Relaxed structures: F-43m GaN(110) on F-43m CdTe(110)

2 cells of GaN(110) on 1 of CdTe(110), with [001] along [1-10]; the film is strained by +2.6% and +2.6% in the plane and −1.1% along its normal. The learned potential PET-MAD placed the film on the substrate, for up to three pairs of terminations. DFT then relaxed up to 6 Å on each side of the interface, with the rest of the substrate held and the rest of the film rigid, and the same atoms of each slab alone.

The strained slab of F-43m GaN(110) alone (24 Ga and 24 N atoms), relaxed in r2SCAN+rVV10:
48
Lattice="4.6152 0 0 0 6.5269 0 0 0 30.24" pbc="T T F"
N 4.221 0.076 6.514
N 4.222 3.34 6.514
Ga 3.358 1.708 6.723
Ga 3.358 4.972 6.723
Ga 0.838 0.077 8.011
N 1.938 1.708 8.045
Ga 0.838 3.34 8.011
N 1.938 4.972 8.045
N 4.268 0.077 9.628
Ga 3.135 1.708 9.647
N 4.268 3.34 9.628
Ga 3.135 4.972 9.647
Ga 0.82 0.076 11.19
N 1.951 1.708 11.197
Ga 0.82 3.34 11.19
N 1.951 4.972 11.197
N 4.264 0.076 12.761
Ga 3.131 1.708 12.761
N 4.264 3.34 12.761
Ga 3.131 4.971 12.761
Ga 0.823 0.076 14.332
N 1.956 1.708 14.332
Ga 0.823 3.34 14.332
N 1.956 4.972 14.332
N 4.264 0.076 15.904
Ga 3.131 1.708 15.904
N 4.264 3.34 15.904
Ga 3.131 4.971 15.904
Ga 0.823 0.076 17.476
N 1.956 1.708 17.475
Ga 0.823 3.34 17.476
N 1.956 4.972 17.475
N 4.264 0.076 19.047
Ga 3.131 1.708 19.047
N 4.264 3.34 19.047
Ga 3.131 4.971 19.047
Ga 0.833 0.077 20.59
N 1.966 1.708 20.616
Ga 0.833 3.34 20.59
N 1.966 4.972 20.616
N 4.251 0.077 22.195
Ga 3.151 1.709 22.233
N 4.251 3.341 22.195
Ga 3.151 4.972 22.233
Ga 1.053 0.075 23.512
Ga 1.053 3.339 23.512
N 1.913 1.706 23.723
N 1.913 4.97 23.723
